Relaxed structures from a DFT study of these cases:
- MoCl5 adsorbed on a full inhibitor layer of 1,2-ethanedithiol (bound by ethanedithiol + NH2* → C2H5S2* + NH3; 3.4 per nm²) on amorphous Si3N4 with 4.3 NH2 and 4.3 NH per nm²
- the reaction [C2H4S2]H* + MoCl5 → [C2H4S2]MoCl4* + HCl at a full inhibitor layer of 1,2-ethanedithiol (bound by ethanedithiol + NH2* → C2H5S2* + NH3; 3.4 per nm²) on amorphous Si3N4 with 4.3 NH2 and 4.3 NH per nm²
- the reaction N-H* + MoCl5 → N-MoCl4* + HCl at a full inhibitor layer of 1,2-ethanedithiol (bound by ethanedithiol + NH2* → C2H5S2* + NH3; 3.4 per nm²) on amorphous Si3N4 with 4.3 NH2 and 4.3 NH per nm²
- MoCl5 adsorbed on a full inhibitor layer of 1,2-ethanedithiol (bound by ethanedithiol + NH2* → C2H5S2* + NH3; 3.4 per nm²), less one molecule per cell, on amorphous Si3N4 with 4.3 NH2 and 4.3 NH per nm²
- the reaction [C2H4S2]H* + MoCl5 → [C2H4S2]MoCl4* + HCl at a full inhibitor layer of 1,2-ethanedithiol (bound by ethanedithiol + NH2* → C2H5S2* + NH3; 3.4 per nm²), less one molecule per cell, on amorphous Si3N4 with 4.3 NH2 and 4.3 NH per nm²
- the reaction N-H* + MoCl5 → N-MoCl4* + HCl at a full inhibitor layer of 1,2-ethanedithiol (bound by ethanedithiol + NH2* → C2H5S2* + NH3; 3.4 per nm²), less one molecule per cell, on amorphous Si3N4 with 4.3 NH2 and 4.3 NH per nm²

They can include metastable forms and reference structures, such as a clean host or a free molecule. Learned potentials proposed many of the starting structures, and made any amorphous part.

A slab (C8Cl5H40MoN42S8Si31, net moment 1 μB), relaxed in r2SCAN+rVV10 with the first 39 atoms held:
135
Lattice="10.7284 0 0 0.5929 10.8538 0 0 0 27.5" pbc="T T F"
H 2.188 4.547 6
H 5.754 2.33 6.18
H 10.494 4.261 6.169
H 3.997 7.335 6.398
H 6.981 8.052 6.417
H 3.483 2.948 6.589
H 6.258 10.457 6.727
H 5.228 4.859 6.786
Si 1.007 4.577 6.898
H 1.956 8.568 7.009
H 10.335 1.802 7.178
N 3.734 6.919 7.282
Si 5.192 1.868 7.478
N 3.711 2.662 7.536
N 8.811 6.255 7.483
H 2.967 10.382 7.474
N 5.474 0.144 7.553
H 8.732 0.884 7.605
H 11.187 8.916 7.608
N 0.959 6.191 7.706
Si 7.428 7.49 7.714
N 8.138 0.096 7.828
Si 4.791 5.75 7.882
Si 2.231 7.385 7.867
N 10.335 8.554 8.019
N 1.193 3.546 8.275
Si 10.277 6.88 8.401
N 3.258 10.443 8.433
Si 10.619 2.415 8.501
N 6.178 6.616 8.522
Si 6.697 0.455 8.707
N 6.376 2.136 8.839
Si 2.889 3.427 8.774
Si 9.291 9.658 8.783
Si 8.696 4.95 8.914
N 7.897 8.588 8.904
N 9.094 3.269 8.985
N 3.942 4.813 9.137
N 2.371 7.853 9.543
Si 2.255 0.796 9.614
N 0.538 1.15 9.572
Si 3.481 9.261 9.637
N 9.799 5.954 9.774
Si 7.489 3.031 9.851
N 7.274 4.742 9.895
N 3.08 2.261 9.994
N 4.981 8.652 10.046
Si 6.645 8.913 10.043
Si 6.425 6.202 10.219
N 7.104 10.527 10.344
N 9.645 10.538 10.315
Si 3.937 5.088 10.822
N 3.402 10.561 10.809
Si 10.52 0.29 10.914
Si 1.972 7.066 11.096
N 7.037 7.589 11.101
N 5.008 6.286 11.234
N 2.317 5.342 11.28
Si 10.038 5.762 11.433
N 7.758 2.469 11.489
Si 8.425 10.325 11.506
Si 3.667 2.448 11.609
N 4.661 3.788 11.614
Si 4.707 7.936 11.646
N 0.952 9.704 11.623
N 11.103 7.08 11.674
N 10.53 4.119 11.79
N 4.738 1.243 12.192
N 3.03 7.986 12.15
N 10.488 1.379 12.299
Si 9.424 2.795 12.308
Si 1.441 4.256 12.346
N 8.949 8.846 12.344
Si 4.359 10.693 12.252
Si 10.627 8.566 12.389
H 5.011 4.057 12.532
N 8.753 6.031 12.522
Si 6.44 1.729 12.565
N 2.237 2.72 12.572
Si 7.905 7.489 12.564
N 5.256 9.268 12.654
Si 2.12 9.348 12.841
N 7.392 0.359 12.901
H 8.586 5.26 13.169
Si 1.29 1.422 13.263
N 2.924 10.816 13.321
H 5.247 9.091 13.657
H 7.902 10.65 13.738
N 9.006 3.349 13.865
N 0.845 8.734 13.86
H 3.606 5.666 14.224
S 1.217 5.201 14.267
S 6.094 2.884 14.38
H 8.338 2.851 14.44
S 6.804 7.472 14.418
H 0.987 7.91 14.436
H 9.799 3.595 14.453
H 3.887 1.895 14.587
H 9.231 0.725 14.781
H 7.612 5.202 14.794
H 6.095 10.793 14.792
C 2.902 5.299 14.976
C 4.767 1.931 15.224
H 9.631 6.692 15.247
S 1.019 2.023 15.29
H 3.203 4.31 15.321
C 7.554 6.105 15.396
H 9.733 9.171 15.387
H 1.258 10.495 15.598
C 5.213 0.549 15.65
H 3.581 10.624 15.654
C 9.475 0.593 15.835
H 2.525 7.275 15.776
C 0.247 0.548 16.036
C 8.891 6.455 16.015
H 4.523 2.533 16.1
C 2.778 6.273 16.133
H 6.816 5.924 16.176
H 6.082 0.605 16.307
H 9.023 1.415 16.393
S 9.238 9.921 16.389
S 4.53 10.521 16.605
H 8.799 7.305 16.69
H 2.012 5.962 16.843
S 9.609 5.057 16.939
S 4.336 6.567 17.026
H 0.519 0.574 17.092
H 10.858 9.066 17.605
H 8.753 5.129 17.976
Cl 6.152 3.404 18.149
Cl 2.964 3.76 18.127
Cl 1.189 8.559 18.214
Mo 4.749 5.117 18.679
Cl 6.639 6.44 19.065
Cl 3.802 5.766 20.594

A slab (C8Cl4H39MoN42S8Si31, net moment 1 μB), relaxed in r2SCAN+rVV10 with the first 39 atoms held:
133
Lattice="10.7284 0 0 0.5929 10.8538 0 0 0 27.5" pbc="T T F"
H 2.188 4.547 6
H 5.754 2.33 6.18
H 10.494 4.261 6.169
H 3.997 7.335 6.398
H 6.981 8.052 6.417
H 3.483 2.948 6.589
H 6.258 10.457 6.727
H 5.228 4.859 6.786
Si 1.007 4.577 6.898
H 1.956 8.568 7.009
H 10.335 1.802 7.178
N 3.734 6.919 7.282
Si 5.192 1.868 7.478
N 3.711 2.662 7.536
N 8.811 6.255 7.483
H 2.967 10.382 7.474
N 5.474 0.144 7.553
H 8.732 0.884 7.605
H 11.187 8.916 7.608
N 0.959 6.191 7.706
Si 7.428 7.49 7.714
N 8.138 0.096 7.828
Si 4.791 5.75 7.882
Si 2.231 7.385 7.867
N 10.335 8.554 8.019
N 1.193 3.546 8.275
Si 10.277 6.88 8.401
N 3.258 10.443 8.433
Si 10.619 2.415 8.501
N 6.178 6.616 8.522
Si 6.697 0.455 8.707
N 6.376 2.136 8.839
Si 2.889 3.427 8.774
Si 9.291 9.658 8.783
Si 8.696 4.95 8.914
N 7.897 8.588 8.904
N 9.094 3.269 8.985
N 3.942 4.813 9.137
N 2.371 7.853 9.543
Si 2.254 0.796 9.614
N 0.537 1.149 9.571
Si 3.481 9.26 9.636
N 9.799 5.954 9.774
Si 7.489 3.031 9.851
N 7.274 4.742 9.894
N 3.077 2.263 9.996
N 4.982 8.652 10.044
Si 6.644 8.914 10.042
Si 6.425 6.203 10.218
N 7.104 10.528 10.344
N 9.645 10.535 10.316
Si 3.938 5.087 10.822
N 3.402 10.561 10.808
Si 10.519 0.29 10.914
Si 1.974 7.066 11.096
N 7.034 7.59 11.101
N 5.009 6.286 11.232
N 2.318 5.342 11.284
Si 10.04 5.763 11.434
N 7.759 2.472 11.489
Si 8.425 10.32 11.508
Si 3.667 2.449 11.611
N 4.661 3.788 11.615
Si 4.711 7.935 11.644
N 0.951 9.705 11.624
N 11.105 7.08 11.675
N 10.534 4.122 11.796
N 3.034 7.986 12.147
N 4.739 1.244 12.19
Si 4.361 10.693 12.249
N 10.489 1.381 12.298
Si 9.425 2.796 12.307
N 8.95 8.841 12.346
Si 1.445 4.258 12.352
Si 10.629 8.565 12.392
H 5.014 4.058 12.531
N 8.754 6.03 12.52
Si 6.442 1.726 12.563
N 2.239 2.722 12.581
Si 7.903 7.486 12.563
N 5.258 9.269 12.65
Si 2.123 9.347 12.837
N 7.389 0.354 12.899
H 8.583 5.258 13.164
Si 1.289 1.421 13.266
N 2.926 10.816 13.319
H 5.261 9.098 13.654
H 7.947 10.671 13.758
N 9.005 3.352 13.864
N 0.855 8.727 13.859
S 1.218 5.21 14.277
H 3.604 5.69 14.283
H 8.342 2.845 14.437
S 6.095 2.879 14.38
S 6.776 7.442 14.401
H 0.999 7.892 14.417
H 9.799 3.593 14.452
H 3.884 1.896 14.564
H 9.24 0.743 14.703
H 7.617 5.188 14.797
H 6.099 10.794 14.784
C 2.892 5.296 15.013
C 4.758 1.929 15.21
H 9.614 6.708 15.219
S 1.014 2.005 15.298
H 3.197 4.299 15.331
C 7.549 6.098 15.389
H 9.749 9.169 15.4
C 5.2 0.546 15.638
H 1.205 10.481 15.6
H 3.559 10.655 15.615
C 9.43 0.605 15.767
H 2.478 7.236 15.875
C 0.192 0.54 16.025
C 8.883 6.475 15.996
H 4.505 2.529 16.085
H 6.817 5.915 16.175
C 2.756 6.23 16.205
H 6.058 0.598 16.308
H 8.975 1.441 16.302
S 9.15 9.96 16.308
S 4.502 10.513 16.567
H 8.787 7.337 16.655
S 9.626 5.1 16.937
H 2.005 5.872 16.909
H 0.424 0.567 17.09
S 4.325 6.529 17.087
H 8.771 5.172 17.975
Cl 6.222 3.381 18.072
Cl 3.016 3.685 18.16
Mo 4.807 5.042 18.691
Cl 6.666 6.405 19.083
Cl 3.928 5.573 20.679

A slab (C6Cl5H37MoN43S6Si31, net moment 1 μB), relaxed in r2SCAN+rVV10 with the first 39 atoms held:
129
Lattice="10.7284 0 0 0.5929 10.8538 0 0 0 27.5" pbc="T T F"
H 2.188 4.547 6
H 5.754 2.33 6.18
H 10.494 4.261 6.169
H 3.997 7.335 6.398
H 6.981 8.052 6.417
H 3.483 2.948 6.589
H 6.258 10.457 6.727
H 5.228 4.859 6.786
Si 1.007 4.577 6.898
H 1.956 8.568 7.009
H 10.335 1.802 7.178
N 3.734 6.919 7.282
Si 5.192 1.868 7.478
N 3.711 2.662 7.536
N 8.811 6.255 7.483
H 2.967 10.382 7.474
N 5.474 0.144 7.553
H 8.732 0.884 7.605
H 11.187 8.916 7.608
N 0.959 6.191 7.706
Si 7.428 7.49 7.714
N 8.138 0.096 7.828
Si 4.791 5.75 7.882
Si 2.231 7.385 7.867
N 10.335 8.554 8.019
N 1.193 3.546 8.275
Si 10.277 6.88 8.401
N 3.258 10.443 8.433
Si 10.619 2.415 8.501
N 6.178 6.616 8.522
Si 6.697 0.455 8.707
N 6.376 2.136 8.839
Si 2.889 3.427 8.774
Si 9.291 9.658 8.783
Si 8.696 4.95 8.914
N 7.897 8.588 8.904
N 9.094 3.269 8.985
N 3.942 4.813 9.137
N 2.371 7.853 9.543
Si 2.258 0.796 9.616
N 0.538 1.145 9.569
Si 3.483 9.259 9.634
Si 7.499 3.026 9.844
N 9.8 5.955 9.78
N 7.275 4.74 9.896
N 3.075 2.26 9.996
N 4.983 8.644 10.03
Si 6.646 8.917 10.042
Si 6.421 6.197 10.217
N 7.1 10.531 10.344
N 9.638 10.537 10.318
Si 3.926 5.091 10.823
N 3.424 10.56 10.808
Si 10.519 0.281 10.906
Si 1.964 7.063 11.097
N 7.038 7.586 11.096
N 5.005 6.288 11.231
N 2.298 5.337 11.272
Si 10.033 5.757 11.441
N 7.795 2.454 11.464
Si 8.418 10.345 11.518
Si 3.665 2.447 11.614
N 4.637 3.792 11.597
Si 4.704 7.937 11.636
N 0.958 9.691 11.599
N 11.1 7.07 11.706
N 10.511 4.119 11.819
N 3.034 7.983 12.138
N 4.742 1.264 12.228
N 10.491 1.362 12.296
Si 9.424 2.77 12.3
Si 4.381 10.706 12.26
Si 1.432 4.249 12.352
Si 10.634 8.574 12.403
N 8.954 8.856 12.351
H 5.114 3.99 12.478
N 8.748 6.035 12.532
Si 7.911 7.502 12.546
Si 6.453 1.775 12.561
N 2.218 2.706 12.569
N 5.271 9.272 12.62
Si 2.136 9.351 12.815
N 7.383 0.385 12.912
Si 1.294 1.397 13.249
H 8.512 5.28 13.167
N 2.929 10.816 13.302
H 5.423 9.162 13.621
H 7.799 10.66 13.725
N 6.19 2.928 13.789
N 9.007 3.248 13.912
N 0.875 8.763 13.851
H 6.96 3.501 14.105
S 1.341 5.133 14.318
H 9.821 3.601 14.41
H 3.427 3.934 14.436
H 3.691 5.691 14.362
S 6.787 7.457 14.391
H 8.622 2.506 14.487
H 5.541 2.725 14.537
H 1.029 7.987 14.484
H 9.861 7.009 14.741
C 3.091 4.898 14.82
H 10.994 10.676 15.242
S 0.904 1.917 15.31
H 8.003 5.599 15.41
Cl 4.978 0.251 15.594
C 7.929 6.672 15.602
C 9.3 7.315 15.624
H 9.231 8.403 15.63
H 2.629 10.026 15.676
C 0.255 0.347 16.002
H 5.462 5.6 15.989
C 3.225 4.929 16.327
C 1.938 10.259 16.483
H 7.418 6.816 16.556
H 10.316 0.637 16.815
H 2.659 4.114 16.782
S 4.961 4.658 16.81
H 2.864 5.867 16.751
Cl 4.451 8.326 16.839
H 1.506 9.335 16.875
S 10.323 6.752 17.018
H 2.513 1.305 17.173
Cl 7.623 9.611 17.696
S 2.306 0.145 17.841
Mo 5.406 10.19 17.767
H 9.654 7.428 17.97
Cl 4.99 1.43 18.65
Cl 5.16 9.267 19.862

A slab (C6Cl5H37MoN43S6Si31, net moment 1 μB), relaxed in r2SCAN+rVV10 with the first 39 atoms held:
129
Lattice="10.7284 0 0 0.5929 10.8538 0 0 0 27.5" pbc="T T F"
H 2.188 4.547 6
H 5.754 2.33 6.18
H 10.494 4.261 6.169
H 3.997 7.335 6.398
H 6.981 8.052 6.417
H 3.483 2.948 6.589
H 6.258 10.457 6.727
H 5.228 4.859 6.786
Si 1.007 4.577 6.898
H 1.956 8.568 7.009
H 10.335 1.802 7.178
N 3.734 6.919 7.282
Si 5.192 1.868 7.478
N 3.711 2.662 7.536
N 8.811 6.255 7.483
H 2.967 10.382 7.474
N 5.474 0.144 7.553
H 8.732 0.884 7.605
H 11.187 8.916 7.608
N 0.959 6.191 7.706
Si 7.428 7.49 7.714
N 8.138 0.096 7.828
Si 4.791 5.75 7.882
Si 2.231 7.385 7.867
N 10.335 8.554 8.019
N 1.193 3.546 8.275
Si 10.277 6.88 8.401
N 3.258 10.443 8.433
Si 10.619 2.415 8.501
N 6.178 6.616 8.522
Si 6.697 0.455 8.707
N 6.376 2.136 8.839
Si 2.889 3.427 8.774
Si 9.291 9.658 8.783
Si 8.696 4.95 8.914
N 7.897 8.588 8.904
N 9.094 3.269 8.985
N 3.942 4.813 9.137
N 2.371 7.853 9.543
Si 2.255 0.797 9.613
N 0.535 1.145 9.568
Si 3.48 9.261 9.637
Si 7.502 3.026 9.841
N 9.803 5.95 9.781
N 7.275 4.739 9.897
N 3.065 2.263 9.999
N 4.982 8.65 10.041
Si 6.644 8.913 10.041
Si 6.421 6.198 10.219
N 7.099 10.528 10.341
N 9.643 10.541 10.318
Si 3.923 5.094 10.821
N 3.417 10.564 10.804
Si 10.525 0.281 10.911
Si 1.96 7.07 11.101
N 7.041 7.585 11.095
N 5.004 6.289 11.235
N 2.299 5.343 11.277
Si 10.033 5.764 11.448
N 7.802 2.45 11.461
Si 8.419 10.351 11.509
Si 3.657 2.449 11.615
N 4.636 3.789 11.585
Si 4.692 7.939 11.64
N 0.959 9.7 11.621
N 11.093 7.081 11.701
N 10.522 4.133 11.853
N 3.026 7.99 12.141
N 4.737 1.258 12.218
N 10.494 1.371 12.296
Si 9.431 2.78 12.303
N 8.945 8.867 12.349
Si 4.369 10.701 12.254
Si 1.449 4.265 12.383
Si 10.627 8.58 12.41
Si 6.442 1.781 12.533
H 5.1 3.986 12.472
N 8.739 6.042 12.532
N 2.23 2.713 12.595
Si 7.904 7.511 12.552
N 5.262 9.264 12.646
N 7.363 0.387 12.915
Si 2.127 9.346 12.857
H 8.534 5.291 13.184
Si 1.296 1.401 13.258
N 2.936 10.816 13.308
H 7.595 10.587 13.604
H 5.241 9.108 13.653
N 6.164 2.946 13.752
N 8.988 3.253 13.908
H 3.777 5.613 13.895
N 0.847 8.759 13.864
H 6.919 3.533 14.073
S 1.436 5.198 14.325
H 8.495 2.549 14.446
S 6.813 7.512 14.425
H 5.542 2.695 14.508
H 9.807 3.519 14.452
H 1.017 7.981 14.491
H 9.807 0.347 14.693
H 3.517 4.053 14.721
C 3.23 5.108 14.696
H 9.848 6.747 14.779
S 0.852 1.857 15.312
H 7.837 5.463 15.29
H 8.368 10.509 15.543
Cl 5.044 0.323 15.641
C 10.337 0.542 15.628
C 7.858 6.518 15.57
C 9.283 7.028 15.669
H 9.312 8.114 15.76
H 0.708 10.476 15.918
C 3.569 5.75 16.029
S 3.337 7.558 16.091
H 4.629 5.58 16.23
H 8.903 1.965 16.477
H 7.338 6.62 16.525
H 2.075 7.529 16.566
C 9.363 1.003 16.699
H 3.004 5.3 16.846
S 8.629 10.603 16.861
Cl 6.45 2.977 17.003
S 10.214 6.284 17.045
H 9.826 1.064 17.684
Mo 5.775 0.838 17.769
H 9.569 6.943 18.026
Cl 3.835 1.698 18.544
Cl 5.827 9.557 18.469
Cl 7.2 1.091 19.537

A slab (C6Cl5H37MoN43S6Si31, net moment 1 μB), relaxed in r2SCAN+rVV10 with the first 39 atoms held:
129
Lattice="10.7284 0 0 0.5929 10.8538 0 0 0 27.5" pbc="T T F"
H 2.188 4.547 6
H 5.754 2.33 6.18
H 10.494 4.261 6.169
H 3.997 7.335 6.398
H 6.981 8.052 6.417
H 3.483 2.948 6.589
H 6.258 10.457 6.727
H 5.228 4.859 6.786
Si 1.007 4.577 6.898
H 1.956 8.568 7.009
H 10.335 1.802 7.178
N 3.734 6.919 7.282
Si 5.192 1.868 7.478
N 3.711 2.662 7.536
N 8.811 6.255 7.483
H 2.967 10.382 7.474
N 5.474 0.144 7.553
H 8.732 0.884 7.605
H 11.187 8.916 7.608
N 0.959 6.191 7.706
Si 7.428 7.49 7.714
N 8.138 0.096 7.828
Si 4.791 5.75 7.882
Si 2.231 7.385 7.867
N 10.335 8.554 8.019
N 1.193 3.546 8.275
Si 10.277 6.88 8.401
N 3.258 10.443 8.433
Si 10.619 2.415 8.501
N 6.178 6.616 8.522
Si 6.697 0.455 8.707
N 6.376 2.136 8.839
Si 2.889 3.427 8.774
Si 9.291 9.658 8.783
Si 8.696 4.95 8.914
N 7.897 8.588 8.904
N 9.094 3.269 8.985
N 3.942 4.813 9.137
N 2.371 7.853 9.543
Si 2.258 0.796 9.616
N 0.536 1.144 9.569
Si 3.482 9.26 9.635
Si 7.499 3.026 9.843
N 9.802 5.954 9.779
N 7.275 4.74 9.896
N 3.073 2.262 9.999
N 4.982 8.646 10.033
Si 6.644 8.917 10.041
Si 6.42 6.198 10.216
N 7.1 10.53 10.344
N 9.638 10.534 10.32
Si 3.926 5.092 10.822
N 3.42 10.562 10.809
Si 10.519 0.278 10.906
Si 1.965 7.064 11.097
N 7.037 7.586 11.093
N 5.005 6.288 11.23
N 2.297 5.336 11.267
Si 10.036 5.757 11.441
N 7.794 2.455 11.463
Si 8.417 10.341 11.519
Si 3.665 2.448 11.617
N 4.636 3.794 11.601
Si 4.705 7.937 11.638
N 0.955 9.69 11.607
N 11.102 7.068 11.709
N 10.517 4.12 11.825
N 3.034 7.984 12.139
N 4.741 1.264 12.23
N 10.491 1.363 12.295
Si 9.424 2.772 12.297
Si 4.378 10.705 12.261
Si 1.439 4.253 12.356
Si 10.63 8.57 12.408
N 8.949 8.853 12.355
H 5.106 4.001 12.482
N 8.75 6.033 12.528
Si 7.905 7.496 12.547
Si 6.453 1.773 12.559
N 2.221 2.708 12.577
N 5.271 9.273 12.624
Si 2.133 9.347 12.822
N 7.384 0.386 12.913
Si 1.292 1.396 13.245
H 8.511 5.276 13.159
N 2.927 10.814 13.307
H 5.408 9.157 13.627
H 7.791 10.656 13.72
N 6.181 2.913 13.799
N 9.001 3.249 13.907
N 0.869 8.758 13.856
H 6.927 3.498 14.143
S 1.372 5.17 14.314
H 9.819 3.593 14.404
S 6.75 7.405 14.363
H 8.612 2.506 14.477
H 5.492 2.702 14.507
H 3.767 5.549 14.482
H 1.022 7.978 14.486
H 3.349 3.821 14.564
H 9.812 7.092 14.807
C 3.077 4.818 14.913
H 10.839 10.78 15.194
S 0.887 1.929 15.303
H 7.99 5.521 15.29
C 7.864 6.571 15.563
Cl 4.916 0.308 15.73
C 9.201 7.273 15.691
H 2.421 9.99 15.654
H 9.063 8.35 15.794
C 0.12 0.403 15.971
C 3.114 4.871 16.427
H 7.305 6.609 16.499
Cl 4.244 8.306 16.503
C 1.736 10.247 16.456
H 10.623 5.608 16.633
H 10.187 0.729 16.776
H 4.743 3.176 16.836
H 2.877 5.871 16.797
H 1.251 9.34 16.824
H 2.396 4.175 16.862
S 4.778 4.502 17.067
H 2.421 1.203 17.196
S 10.151 6.756 17.155
S 2.128 0.047 17.839
Cl 7.391 9.37 17.804
Mo 5.195 9.967 17.764
Cl 4.789 1.064 18.94
Cl 4.73 8.762 19.665

A slab (C6H37N43S6Si31), relaxed in r2SCAN+rVV10 with the first 39 atoms held:
123
Lattice="10.7284 0 0 0.5929 10.8538 0 0 0 25" pbc="T T F"
H 2.188 4.547 6
H 5.754 2.33 6.18
H 10.494 4.261 6.169
H 3.997 7.335 6.398
H 6.981 8.052 6.418
H 3.483 2.948 6.589
H 6.258 10.457 6.727
H 5.228 4.859 6.786
Si 1.007 4.577 6.898
H 1.956 8.568 7.009
H 10.335 1.802 7.179
N 3.734 6.919 7.282
Si 5.192 1.868 7.478
N 3.711 2.662 7.536
N 8.811 6.255 7.483
H 2.967 10.382 7.474
N 5.474 0.144 7.553
H 8.732 0.884 7.606
H 11.187 8.916 7.608
N 0.959 6.191 7.706
Si 7.428 7.49 7.714
N 8.138 0.096 7.828
Si 4.791 5.75 7.882
Si 2.231 7.385 7.867
N 10.335 8.554 8.019
N 1.193 3.546 8.275
Si 10.277 6.88 8.401
N 3.258 10.443 8.433
Si 10.619 2.415 8.501
N 6.178 6.616 8.522
Si 6.697 0.455 8.707
N 6.376 2.136 8.839
Si 2.889 3.427 8.774
Si 9.291 9.658 8.783
Si 8.696 4.95 8.914
N 7.897 8.588 8.904
N 9.094 3.269 8.985
N 3.942 4.813 9.137
N 2.371 7.853 9.543
Si 2.263 0.797 9.614
N 0.541 1.14 9.559
Si 3.484 9.26 9.63
Si 7.499 3.028 9.843
N 9.8 5.956 9.779
N 7.275 4.741 9.896
N 3.071 2.267 10.007
N 4.98 8.629 10.008
Si 6.637 8.923 10.037
Si 6.42 6.197 10.214
N 7.1 10.534 10.343
N 9.644 10.533 10.314
Si 3.923 5.089 10.826
N 3.434 10.563 10.8
Si 10.528 0.272 10.897
Si 1.965 7.071 11.101
N 7.03 7.592 11.096
N 5.01 6.282 11.24
N 2.3 5.339 11.287
Si 10.038 5.762 11.439
N 7.791 2.466 11.469
Si 8.424 10.346 11.511
Si 3.649 2.451 11.634
N 4.631 3.791 11.612
Si 4.703 7.938 11.62
N 0.971 9.692 11.607
N 11.099 7.078 11.705
N 10.51 4.126 11.823
N 3.039 7.992 12.137
Si 4.38 10.706 12.248
N 4.736 1.272 12.257
N 10.492 1.368 12.266
Si 9.435 2.768 12.292
Si 1.429 4.253 12.373
Si 10.643 8.58 12.417
N 8.96 8.864 12.35
H 5.103 4.003 12.49
N 8.745 6.042 12.521
Si 7.923 7.515 12.526
Si 6.455 1.778 12.56
N 2.209 2.706 12.601
N 5.274 9.279 12.587
Si 2.136 9.35 12.844
N 7.381 0.385 12.903
H 8.493 5.303 13.165
Si 1.266 1.373 13.255
N 2.946 10.821 13.298
H 5.716 9.199 13.496
H 7.873 10.686 13.743
N 6.211 2.908 13.823
N 9.072 3.187 13.936
N 0.861 8.782 13.865
H 7.022 3.401 14.176
H 3.702 5.26 14.167
S 1.292 5.194 14.312
H 9.846 3.666 14.39
S 6.918 7.492 14.449
H 8.8 2.41 14.529
H 1.009 8.046 14.546
H 5.57 2.645 14.557
H 3.557 1.521 14.937
C 2.989 4.887 14.908
H 3.113 3.805 15.002
H 8.988 6.495 15.223
H 9.097 8.264 15.206
S 0.718 1.635 15.324
C 8.458 7.418 15.466
H 4.354 7.482 15.477
H 4.92 9.923 15.571
H 2.545 10.471 15.757
C 3.402 1.211 15.97
C 2.009 0.63 16.151
S 3.258 7.362 16.249
C 3.242 5.542 16.253
S 4.724 0.035 16.418
H 3.552 2.079 16.615
H 4.198 5.193 16.649
C 8.098 7.453 16.937
H 2.466 5.265 16.969
H 1.727 0.607 17.204
H 7.411 6.649 17.201
H 7.62 8.398 17.201
H 9.948 6.12 17.611
S 9.588 7.363 17.975

A slab (C6Cl5H37MoN43S6Si31, net moment 1 μB), relaxed in r2SCAN+rVV10 with the first 39 atoms held:
129
Lattice="10.7284 0 0 0.5929 10.8538 0 0 0 27.5" pbc="T T F"
H 2.188 4.547 6
H 5.754 2.33 6.18
H 10.494 4.261 6.169
H 3.997 7.335 6.398
H 6.981 8.052 6.417
H 3.483 2.948 6.589
H 6.258 10.457 6.727
H 5.228 4.859 6.786
Si 1.007 4.577 6.898
H 1.956 8.568 7.009
H 10.335 1.802 7.178
N 3.734 6.919 7.282
Si 5.192 1.868 7.478
N 3.711 2.662 7.536
N 8.811 6.255 7.483
H 2.967 10.382 7.474
N 5.474 0.144 7.553
H 8.732 0.884 7.605
H 11.187 8.916 7.608
N 0.959 6.191 7.706
Si 7.428 7.49 7.714
N 8.138 0.096 7.828
Si 4.791 5.75 7.882
Si 2.231 7.385 7.867
N 10.335 8.554 8.019
N 1.193 3.546 8.275
Si 10.277 6.88 8.401
N 3.258 10.443 8.433
Si 10.619 2.415 8.501
N 6.178 6.616 8.522
Si 6.697 0.455 8.707
N 6.376 2.136 8.839
Si 2.889 3.427 8.774
Si 9.291 9.658 8.783
Si 8.696 4.95 8.914
N 7.897 8.588 8.904
N 9.094 3.269 8.985
N 3.942 4.813 9.137
N 2.371 7.853 9.543
Si 2.277 0.805 9.613
N 0.561 1.167 9.577
Si 3.475 9.262 9.635
Si 7.492 3.033 9.844
N 9.797 5.952 9.785
N 7.277 4.745 9.904
N 3.098 2.275 10.003
N 4.974 8.639 10.006
Si 6.628 8.929 10.031
Si 6.417 6.205 10.219
N 7.117 10.536 10.327
N 9.67 10.574 10.281
Si 3.924 5.079 10.826
N 3.428 10.569 10.798
Si 10.548 0.283 10.904
Si 1.975 7.051 11.1
N 6.984 7.614 11.119
N 5 6.277 11.231
N 2.301 5.315 11.299
N 7.765 2.474 11.488
Si 10.009 5.758 11.456
Si 8.461 10.322 11.461
Si 3.667 2.454 11.629
N 4.665 3.796 11.644
Si 4.724 7.939 11.623
N 0.991 9.69 11.582
N 11.111 7.049 11.699
N 10.46 4.106 11.848
N 3.046 7.979 12.134
N 4.743 1.254 12.199
N 9.016 8.842 12.219
Si 4.367 10.702 12.249
N 10.491 1.359 12.308
Si 9.4 2.729 12.298
Si 1.409 4.24 12.383
Si 10.67 8.565 12.37
Si 6.459 1.664 12.543
H 5.041 4.131 12.525
N 8.719 6.079 12.539
Si 7.923 7.579 12.537
N 2.222 2.708 12.577
N 5.259 9.287 12.59
Si 2.147 9.346 12.831
N 7.421 0.317 12.856
H 8.284 5.349 13.086
Si 1.311 1.387 13.279
N 2.941 10.815 13.3
H 5.565 9.218 13.558
H 7.961 10.634 13.713
N 0.86 8.773 13.836
N 9.029 3.043 14.041
N 6.23 2.47 14.054
H 5.305 2.873 14.178
H 9.377 3.98 14.259
S 1.09 5.095 14.317
H 3.355 5.931 14.512
S 7.062 7.914 14.451
H 0.953 8.031 14.519
H 9.725 2.459 14.555
C 2.738 5.254 15.107
H 3.21 4.269 15.154
Cl 6.552 5.004 15.174
H 9.08 6.757 15.159
H 9.271 8.529 15.202
S 0.954 1.848 15.341
C 8.603 7.697 15.438
Mo 7.38 2.834 15.56
H 2.486 10.525 15.714
H 0.724 10.492 15.949
Cl 8.217 0.717 16.034
C 1.045 0.192 16.151
Cl 5.23 10.385 16.164
C 2.509 5.81 16.507
H 1.885 6.707 16.472
H 5.018 0.707 16.608
Cl 8.981 3.876 16.917
C 8.26 7.69 16.915
H 1.985 5.085 17.131
Cl 5.728 2.573 17.221
H 7.605 6.85 17.15
H 7.764 8.612 17.217
S 4.035 6.355 17.318
H 4.585 5.138 17.482
C 1.258 0.412 17.636
H 10.332 8.625 17.654
H 2.121 1.053 17.821
S 9.761 7.433 17.901
H 3.286 9.403 17.972
H 0.386 0.878 18.098
S 2.082 9.682 18.501
